Relaxed crystal structures

Pb2F3 (P63/mmc), relaxed in r2SCAN+rVV10:
{"group": "P6_3/mmc", "cell": {"a": 4.112, "c": 13.372}, "sites": [["Pb", "4f", "1/3", "2/3", 0.1345], ["F", "2b", 0, 0, 0.25], ["F", "4f", "1/3", "2/3", 0.5927]]}

Pb2F3 (P4/nmm), relaxed in r2SCAN+rVV10:
{"group": "P4/nmm", "origin": 1, "cell": {"a": 4.087, "c": 10.937}, "sites": [["F", "2a", 0, 0, 0], ["F", "4f", 0, 0, 0.2753], ["Pb", "2c", 0, 0.5, 0.1376], ["Pb", "2c", 0, 0.5, 0.5808]]}

Pb2F3 (P4/mmm), relaxed in r2SCAN+rVV10:
{"group": "P4/mmm", "cell": {"a": 4.162, "c": 84.974}, "sites": [["Pb", "1a", 0, 0, 0], ["Pb", "2h", 0.5, 0.5, 0.0347], ["Pb", "2g", 0, 0, 0.0694], ["Pb", "2h", 0.5, 0.5, 0.1042], ["Pb", "2g", 0, 0, 0.1389], ["Pb", "2h", 0.5, 0.5, 0.1736], ["Pb", "2g", 0, 0, 0.2083], ["Pb", "2h", 0.5, 0.5, 0.2431], ["Pb", "2g", 0, 0, 0.2778], ["Pb", "2h", 0.5, 0.5, 0.3125], ["Pb", "2g", 0, 0, 0.3472], ["Pb", "2h", 0.5, 0.5, 0.3819], ["Pb", "2g", 0, 0, 0.4167], ["Pb", "2h", 0.5, 0.5, 0.4396], ["Pb", "2g", 0, 0, 0.4585], ["Pb", "2h", 0.5, 0.5, 0.4786], ["Pb", "1b", 0, 0, 0.5], ["F", "4i", 0, 0.5, 0.0174], ["F", "4i", 0, 0.5, 0.0521], ["F", "4i", 0, 0.5, 0.0868], ["F", "4i", 0, 0.5, 0.1215], ["F", "4i", 0, 0.5, 0.1563], ["F", "4i", 0, 0.5, 0.191], ["F", "4i", 0, 0.5, 0.2257], ["F", "4i", 0, 0.5, 0.2604], ["F", "4i", 0, 0.5, 0.2951], ["F", "4i", 0, 0.5, 0.3298], ["F", "4i", 0, 0.5, 0.3645], ["F", "4i", 0, 0.5, 0.3992]]}

Pb2F3 (P-3), relaxed in r2SCAN+rVV10:
{"group": "P-3", "cell": {"a": 7.177, "c": 33.681}, "sites": [["Pb", "6g", 0.3333, 0, 0.0509], ["Pb", "2c", 0, 0, 0.1524], ["Pb", "2d", "1/3", "2/3", 0.1524], ["Pb", "2d", "1/3", "2/3", 0.8476], ["Pb", "6g", 0.6666, -0.0001, 0.2544], ["Pb", "6g", 0.3334, 0.0019, 0.3548], ["Pb", "2d", "1/3", "2/3", 0.4617], ["Pb", "6g", 0.8375, 0.6664, 0.4619], ["F", "6g", 0.6667, 0, 0.0253], ["F", "2c", 0, 0, 0.0767], ["F", "2d", "1/3", "2/3", 0.0767], ["F", "2d", "1/3", "2/3", 0.9233], ["F", "6g", 0.3333, 0, 0.1265], ["F", "6g", 0.6667, 0, 0.1775], ["F", "2c", 0, 0, 0.2292], ["F", "2d", "1/3", "2/3", 0.2292], ["F", "2d", "1/3", "2/3", 0.7708], ["F", "6g", 0.3332, -0.0004, 0.2817], ["F", "6g", 0.6684, 0.0022, 0.3277], ["F", "2c", 0, 0, 0.3749], ["F", "2d", "1/3", "2/3", 0.3742], ["F", "2d", "1/3", "2/3", 0.6245]]}

Pb2F3 (Im-3m), relaxed in r2SCAN+rVV10:
{"group": "Im-3m", "cell": {"a": 11.463}, "sites": [["Pb", "12e", 0.2131, 0, 0], ["Pb", "8c", 0.25, 0.25, 0.25], ["Pb", "12d", 0.25, 0, 0.5], ["F", "48k", 0.1213, 0.1213, 0.3668]]}

Pb2F3 (Pmmn), relaxed in r2SCAN+rVV10:
{"group": "Pmmn", "origin": 1, "cell": {"a": 4.156, "b": 4.169, "c": 85.646}, "sites": [["Pb", "2b", 0, 0.5, 0.0172], ["Pb", "2b", 0, 0.5, 0.9484], ["Pb", "2b", 0, 0.5, 0.0861], ["Pb", "2b", 0, 0.5, 0.8795], ["Pb", "2b", 0, 0.5, 0.1549], ["Pb", "2b", 0, 0.5, 0.8107], ["Pb", "2b", 0, 0.5, 0.2238], ["Pb", "2b", 0, 0.5, 0.7418], ["Pb", "2b", 0, 0.5, 0.2926], ["Pb", "2b", 0, 0.5, 0.6729], ["Pb", "2b", 0, 0.5, 0.3615], ["Pb", "2b", 0, 0.5, 0.6039], ["Pb", "2a", 0, 0, 0.5687], ["Pb", "2a", 0, 0, 0.4478], ["Pb", "2a", 0, 0, 0.5306], ["Pb", "2a", 0, 0, 0.4876], ["F", "2a", 0, 0, 0], ["F", "2a", 0, 0, 0.0344], ["F", "2a", 0, 0, 0.9656], ["F", "2a", 0, 0, 0.0689], ["F", "2a", 0, 0, 0.9312], ["F", "2a", 0, 0, 0.1032], ["F", "2a", 0, 0, 0.8967], ["F", "2a", 0, 0, 0.1377], ["F", "2a", 0, 0, 0.8623], ["F", "2a", 0, 0, 0.1721], ["F", "2a", 0, 0, 0.8278], ["F", "2a", 0, 0, 0.2066], ["F", "2a", 0, 0, 0.7935], ["F", "2a", 0, 0, 0.2409], ["F", "2a", 0, 0, 0.759], ["F", "2a", 0, 0, 0.2754], ["F", "2a", 0, 0, 0.7245], ["F", "2a", 0, 0, 0.3096], ["F", "2a", 0, 0, 0.6899], ["F", "2a", 0, 0, 0.3438], ["F", "2a", 0, 0, 0.6552], ["F", "2a", 0, 0, 0.3775], ["F", "2a", 0, 0, 0.6198], ["F", "2a", 0, 0, 0.4102]]}

Pb2F3 (Pm), relaxed in r2SCAN+rVV10:
{"group": "Pm", "cell": {"a": 6.362, "b": 3.834, "c": 57.002, "beta": 93.24}, "sites": [["Pb", "1a", 0.886, 0, 0.4325], ["Pb", "1b", 0.2951, 0.5, 0.4351], ["Pb", "1a", 0.2282, 0, 0.4808], ["Pb", "1b", 0.6834, 0.5, 0.475], ["Pb", "1a", 0.6087, 0, 0.5269], ["Pb", "1b", 0.039, 0.5, 0.5232], ["Pb", "1a", 0.9874, 0, 0.572], ["Pb", "1b", 0.392, 0.5, 0.5659], ["Pb", "1a", 0.4526, 0, 0.383], ["Pb", "1a", 0.3803, 0, 0.2499], ["Pb", "1a", 0.3129, 0, 0.1158], ["Pb", "1a", 0.2458, 0, 0.9817], ["Pb", "1a", 0.1786, 0, 0.8476], ["Pb", "1a", 0.1112, 0, 0.7133], ["Pb", "1b", 0.9276, 0.5, 0.3558], ["Pb", "1b", 0.8564, 0.5, 0.2208], ["Pb", "1b", 0.7891, 0.5, 0.0866], ["Pb", "1b", 0.722, 0.5, 0.9525], ["Pb", "1b", 0.6548, 0.5, 0.8184], ["Pb", "1b", 0.5875, 0.5, 0.6844], ["Pb", "1a", 0.9003, 0, 0.288], ["Pb", "1a", 0.832, 0, 0.1537], ["Pb", "1a", 0.7648, 0, 0.0196], ["Pb", "1a", 0.6977, 0, 0.8854], ["Pb", "1a", 0.6303, 0, 0.7513], ["Pb", "1a", 0.5682, 0, 0.618], ["Pb", "1b", 0.4058, 0.5, 0.3168], ["Pb", "1b", 0.3376, 0.5, 0.1829], ["Pb", "1b", 0.2704, 0.5, 0.0488], ["Pb", "1b", 0.2033, 0.5, 0.9146], ["Pb", "1b", 0.1358, 0.5, 0.7805], ["Pb", "1b", 0.0708, 0.5, 0.6458], ["F", "1a", 0.0485, 0, 0.3784], ["F", "1a", 0.9822, 0, 0.2439], ["F", "1a", 0.9149, 0, 0.1097], ["F", "1a", 0.8479, 0, 0.9755], ["F", "1a", 0.7807, 0, 0.8414], ["F", "1a", 0.7133, 0, 0.7073], ["F", "1b", 0.3185, 0.5, 0.3614], ["F", "1b", 0.2541, 0.5, 0.2269], ["F", "1b", 0.1869, 0.5, 0.0928], ["F", "1b", 0.1198, 0.5, 0.9586], ["F", "1b", 0.0526, 0.5, 0.8245], ["F", "1b", 0.9841, 0.5, 0.6903], ["F", "1b", 0.7039, 0.5, 0.3879], ["F", "1b", 0.66, 0.5, 0.2564], ["F", "1b", 0.593, 0.5, 0.1222], ["F", "1b", 0.526, 0.5, 0.9881], ["F", "1b", 0.4588, 0.5, 0.8539], ["F", "1b", 0.3918, 0.5, 0.7198], ["F", "1a", 0.6288, 0, 0.3481], ["F", "1a", 0.5763, 0, 0.2143], ["F", "1a", 0.5087, 0, 0.0802], ["F", "1a", 0.4417, 0, 0.946], ["F", "1a", 0.3745, 0, 0.8119], ["F", "1a", 0.3077, 0, 0.6777], ["F", "1a", 0.5086, 0, 0.2939], ["F", "1a", 0.4405, 0, 0.1598], ["F", "1a", 0.3732, 0, 0.0257], ["F", "1a", 0.3061, 0, 0.8916], ["F", "1a", 0.2383, 0, 0.7574], ["F", "1a", 0.1669, 0, 0.6228], ["F", "1b", 0.797, 0.5, 0.311], ["F", "1b", 0.7295, 0.5, 0.1768], ["F", "1b", 0.6621, 0.5, 0.0426], ["F", "1b", 0.595, 0.5, 0.9084], ["F", "1b", 0.5274, 0.5, 0.7743], ["F", "1b", 0.4559, 0.5, 0.6397], ["F", "1b", 0.1742, 0.5, 0.2813], ["F", "1b", 0.1058, 0.5, 0.1472], ["F", "1b", 0.0387, 0.5, 0.0131], ["F", "1b", 0.9715, 0.5, 0.879], ["F", "1b", 0.9038, 0.5, 0.7448], ["F", "1b", 0.8171, 0.5, 0.6135], ["F", "1a", 0.1332, 0, 0.3235], ["F", "1a", 0.0641, 0, 0.1893], ["F", "1a", 0.9968, 0, 0.0552], ["F", "1a", 0.9296, 0, 0.921], ["F", "1a", 0.8622, 0, 0.7869], ["F", "1a", 0.7801, 0, 0.6529]]}

Pb2F3 (P21/m), relaxed in r2SCAN+rVV10:
{"group": "P2_1/m", "cell": {"a": 7.57, "b": 3.832, "c": 47.936, "beta": 93.94}, "sites": [["Pb", "2e", 0.1241, 0.25, 0.034], ["Pb", "2e", 0.1825, 0.25, 0.1676], ["Pb", "2e", 0.2392, 0.25, 0.302], ["Pb", "2e", 0.3764, 0.25, 0.9671], ["Pb", "2e", 0.3179, 0.25, 0.8333], ["Pb", "2e", 0.2595, 0.25, 0.7], ["Pb", "2e", 0.435, 0.25, 0.1009], ["Pb", "2e", 0.4915, 0.25, 0.2346], ["Pb", "2e", 0.5592, 0.25, 0.3681], ["Pb", "2e", 0.0659, 0.25, 0.9003], ["Pb", "2e", 0.0066, 0.25, 0.7666], ["Pb", "2e", -0.0489, 0.25, 0.6322], ["Pb", "2e", 0.5959, 0.25, 0.5692], ["Pb", "2e", 0.1722, 0.25, 0.5646], ["Pb", "2e", 0.151, 0.25, 0.4704], ["Pb", "2e", 0.6306, 0.25, 0.4797], ["F", "2e", 0.4581, 0.25, 0.0482], ["F", "2e", 0.5164, 0.25, 0.1819], ["F", "2e", 0.574, 0.25, 0.3169], ["F", "2e", 0.0548, 0.25, 0.9814], ["F", "2e", -0.0037, 0.25, 0.8477], ["F", "2e", -0.06, 0.25, 0.7141], ["F", "2e", 0.8695, 0.25, 0.0626], ["F", "2e", 0.9279, 0.25, 0.1962], ["F", "2e", 0.9836, 0.25, 0.3297], ["F", "2e", 0.6559, 0.25, 0.9958], ["F", "2e", 0.5976, 0.25, 0.862], ["F", "2e", 0.5389, 0.25, 0.7284], ["F", "2e", 0.1131, 0.25, 0.1151], ["F", "2e", 0.1708, 0.25, 0.2487], ["F", "2e", 0.2307, 0.25, 0.3831], ["F", "2e", 0.3998, 0.25, 0.9145], ["F", "2e", 0.3416, 0.25, 0.7807], ["F", "2e", 0.2895, 0.25, 0.6477], ["F", "2e", 0.7144, 0.25, 0.1295], ["F", "2e", 0.7703, 0.25, 0.2637], ["F", "2e", 0.8525, 0.25, 0.3891], ["F", "2e", 0.8113, 0.25, 0.9289], ["F", "2e", 0.7525, 0.25, 0.7952], ["F", "2e", 0.6956, 0.25, 0.6619]]}

Pb2F3 (Pmc21), relaxed in r2SCAN+rVV10:
{"group": "Pmc2_1", "cell": {"a": 3.836, "b": 56.967, "c": 6.357}, "sites": [["Pb", "2a", 0, 0.4284, 0.695], ["Pb", "2b", 0.5, 0.4356, 0.1092], ["Pb", "2a", 0, 0.4746, 0.3469], ["Pb", "2b", 0.5, 0.477, 0.7779], ["Pb", "2a", 0, 0.1151, 0.2434], ["Pb", "2a", 0, 0.2491, 0.2429], ["Pb", "2a", 0, 0.3823, 0.2475], ["Pb", "2b", 0.5, 0.0859, 0.7343], ["Pb", "2b", 0.5, 0.22, 0.7338], ["Pb", "2b", 0.5, 0.3546, 0.7361], ["Pb", "2a", 0, 0.0189, 0.7435], ["Pb", "2a", 0, 0.1529, 0.7433], ["Pb", "2a", 0, 0.2871, 0.743], ["Pb", "2b", 0.5, 0.0481, 0.2344], ["Pb", "2b", 0.5, 0.1821, 0.2341], ["Pb", "2b", 0.5, 0.316, 0.2338], ["F", "2a", 0, 0.1089, 0.8486], ["F", "2a", 0, 0.243, 0.8479], ["F", "2a", 0, 0.3774, 0.8451], ["F", "2b", 0.5, 0.0921, 0.129], ["F", "2b", 0.5, 0.2261, 0.1285], ["F", "2b", 0.5, 0.3606, 0.1251], ["F", "2b", 0.5, 0.1215, 0.5205], ["F", "2b", 0.5, 0.2556, 0.5198], ["F", "2b", 0.5, 0.387, 0.4998], ["F", "2a", 0, 0.0795, 0.4572], ["F", "2a", 0, 0.2135, 0.4567], ["F", "2a", 0, 0.3474, 0.4425], ["F", "2a", 0, 0.0251, 0.3487], ["F", "2a", 0, 0.1591, 0.3485], ["F", "2a", 0, 0.2931, 0.3482], ["F", "2b", 0.5, 0.0419, 0.6292], ["F", "2b", 0.5, 0.176, 0.629], ["F", "2b", 0.5, 0.31, 0.6278], ["F", "2b", 0.5, 0.0125, 0.0207], ["F", "2b", 0.5, 0.1465, 0.0204], ["F", "2b", 0.5, 0.2805, 0.0206], ["F", "2a", 0, 0.0545, 0.9572], ["F", "2a", 0, 0.1886, 0.957], ["F", "2a", 0, 0.3226, 0.9576]]}

Pb2F3 (Pca21), relaxed in r2SCAN+rVV10:
{"group": "Pca2_1", "cell": {"a": 5.916, "b": 42.617, "c": 5.859}, "sites": [["Pb", "4a", 0, 0.0346, 0.0006], ["Pb", "4a", 0.0001, 0.173, 0.001], ["Pb", "4a", 0.0001, 0.8962, 0.0006], ["Pb", "4a", 0.0033, 0.6893, 0.4822], ["Pb", "4a", -0.0001, 0.7578, 1], ["Pb", "4a", 0.0092, 0.3784, 0.5435], ["Pb", "4a", 0.054, 0.445, 0.0661], ["Pb", "4a", 0.0523, 0.5207, 0.0682], ["F", "4a", 0.1261, 0.6217, 0.4218], ["F", "4a", 0.1042, 0.6706, 0.0769], ["F", "4a", 0.2146, 0.3502, 0.2589], ["F", "4a", 0.2466, 0.7246, 0.7581], ["F", "4a", 0.2482, 0.2075, 0.2526], ["F", "4a", 0.2493, 0.2777, 0.7477], ["F", "4a", 0.25, 0, 0.2507], ["F", "4a", 0.25, 0.0692, 0.2507], ["F", "4a", 0.2499, 0.1384, 0.2504], ["F", "4a", 0.2502, 0.7923, 0.2506], ["F", "4a", 0.2499, 0.8616, 0.7506], ["F", "4a", 0.25, 0.9308, 0.2506]]}
